Relaxed structures: Zn0.4375Cd0.5625Se/CdS0.625Te0.375 on Zn0.4375Cd0.5625Se(001)

Each layer is strained to the substrate's lattice, and an alloy is one quasirandom cell.

Bulk CdS0.625Te0.375, strained in its (001) plane (CdS0.625Te0.375), relaxed in r2SCAN+rVV10:
{"group": "Pm", "cell": {"a": 8.359, "b": 8.359, "c": 12.744, "beta": 90.0}, "sites": [["Cd", "1a", 0.0001, 0, 0.0903], ["Cd", "1a", 0.0182, 0, 0.5712], ["Cd", "1a", 0.4778, 0, 0.545], ["Cd", "1a", 0.4985, 0, 0.0879], ["Cd", "1b", 0.0017, 0.5, 0.5566], ["Cd", "1b", 0.016, 0.5, 0.0742], ["Cd", "1b", 0.4811, 0.5, 0.0712], ["Cd", "1b", 0.5033, 0.5, 0.5321], ["Cd", "2c", 0.2338, 0.269, 0.8166], ["Cd", "2c", 0.2473, 0.2515, 0.3164], ["Cd", "2c", 0.7513, 0.2682, 0.3016], ["Cd", "2c", 0.7694, 0.2483, 0.8008], ["S", "1a", 0.2361, 0, 0.4286], ["S", "1b", 0.2423, 0.5, 0.4314], ["S", "1b", 0.2453, 0.5, 0.9451], ["S", "1b", 0.7615, 0.5, 0.4302], ["S", "2c", 0.0066, 0.2578, 0.1944], ["S", "2c", 0.0096, 0.2567, 0.6798], ["S", "2c", 0.4926, 0.258, 0.1957], ["Te", "1a", 0.2465, 0, 0.9448], ["Te", "1a", 0.7523, 0, 0.9458], ["Te", "1a", 0.7587, 0, 0.4308], ["Te", "1b", 0.752, 0.5, 0.9433], ["Te", "2c", 0.4938, 0.2565, 0.6805]]}

A superlattice of the two layers (38 Cd, 17 S, 24 Se, 7 Te and 10 Zn atoms), relaxed in r2SCAN:
96
Lattice="8.3594 0 0 0 8.3594 0 0 0 36.7957" pbc="T T T"
Zn 0.035 -0.001 0.551
Cd 4.161 0.136 0.647
Zn 0.015 4.14 0.587
Cd 4.149 4.027 0.756
Se 6.413 0.014 2.006
Se 1.961 0.111 2.103
Se 6.422 4.151 2.083
Se 1.924 4.057 2.173
Zn 2.002 2.057 3.607
Cd 2.039 6.292 3.609
Cd 6.339 6.295 3.621
Cd 6.359 2.05 3.677
Se 4.052 2.08 4.994
Se 4.185 6.262 5.143
Se 0.143 1.975 5.211
Se 0.013 6.396 5.307
Zn 0.051 0.039 6.729
Cd 4.135 0.043 6.696
Cd 4.124 4.121 6.691
Cd 0.04 4.158 6.691
Se 6.386 0.123 8.122
Se 6.274 4.07 8.233
Se 1.979 8.358 8.258
Se 2.072 4.182 8.361
Zn 2.037 2.064 9.641
Zn 6.347 2.065 9.631
Cd 6.357 6.308 9.647
Zn 2.027 6.296 9.653
Se 4.191 2.048 10.859
Se 4.073 6.302 10.982
Se 0.014 2.076 11.096
Se 0.133 6.281 11.23
Zn 0.053 4.132 12.513
Cd 4.136 4.134 12.463
Zn 0.054 0.045 12.551
Cd 4.134 0.041 12.558
Se 6.371 4.185 13.879
Se 6.384 8.354 13.935
Se 1.999 4.059 14.033
Se 1.984 0.121 14.088
Zn 2.056 2.114 15.547
Cd 6.278 2.112 15.505
Cd 2.05 6.249 15.53
Cd 6.32 6.247 15.525
Se 0.091 2.123 17.011
Se 4.07 2.12 16.98
Se 4.188 6.247 17.089
Se 0 6.239 17.182
Cd 4.155 0.033 18.622
Cd 0.012 0.064 18.639
Cd 0.011 4.113 18.737
Cd 4.156 4.153 18.708
S 2.08 0.044 20.113
S 6.267 0.062 20.07
S 2.083 4.139 20.217
S 6.264 4.127 20.176
Cd 6.364 6.317 21.503
Cd 1.977 6.313 21.556
Cd 2.083 2.042 21.701
Cd 6.262 2.043 21.684
S 8.336 6.375 23.134
S 4.177 1.965 23.158
S 8.347 2.025 23.16
Te 4.187 6.349 23.231
Cd 8.345 4.216 24.462
Cd 4.176 3.977 24.653
Cd 8.35 0.013 24.782
Cd 4.175 0.167 25.005
S 2.022 0.084 26.379
S 6.325 0.082 26.383
Te 2.022 4.129 26.377
Te 6.322 4.126 26.386
Cd 2.115 6.432 27.928
Cd 6.23 6.432 27.931
Cd 1.948 1.96 28.136
Cd 6.406 1.956 28.138
Te 8.353 6.31 29.731
Te 4.178 2.041 29.816
S 8.356 2.023 29.762
Te 4.173 6.311 29.813
Cd 8.352 4.023 31.32
Cd 8.351 0.129 31.448
Cd 4.191 4.176 31.622
Cd 4.186 8.353 31.72
S 1.988 4.115 32.933
S 1.993 0.05 33.026
S 6.366 0.039 33.049
S 6.378 4.126 32.96
Cd 1.847 6.232 34.345
Cd 6.517 6.234 34.407
Cd 2.024 2.116 34.532
Cd 6.346 2.113 34.548
S 4.179 2.118 35.881
Te 4.161 6.227 35.867
S 0.013 2.089 36.127
S 0.034 6.239 36.158
